Relaxed crystal structures

UCoC2 (P4/nmm), relaxed in PBE:
{"group": "P4/nmm", "origin": 2, "cell": {"a": 3.478, "c": 7.281}, "sites": [["U", "2c", 0.25, 0.25, 0.1805], ["Co", "2b", 0.75, 0.25, 0.5], ["C", "2c", 0.25, 0.25, 0.6567], ["C", "2c", 0.25, 0.25, 0.8588]]}

VWC2 (P63/mmc), relaxed in r2SCAN:
{"group": "P6_3/mmc", "cell": {"a": 2.913, "c": 10.85}, "sites": [["V", "2a", 0, 0, 0], ["W", "2b", 0, 0, 0.25], ["C", "4f", "1/3", "2/3", 0.1215]]}
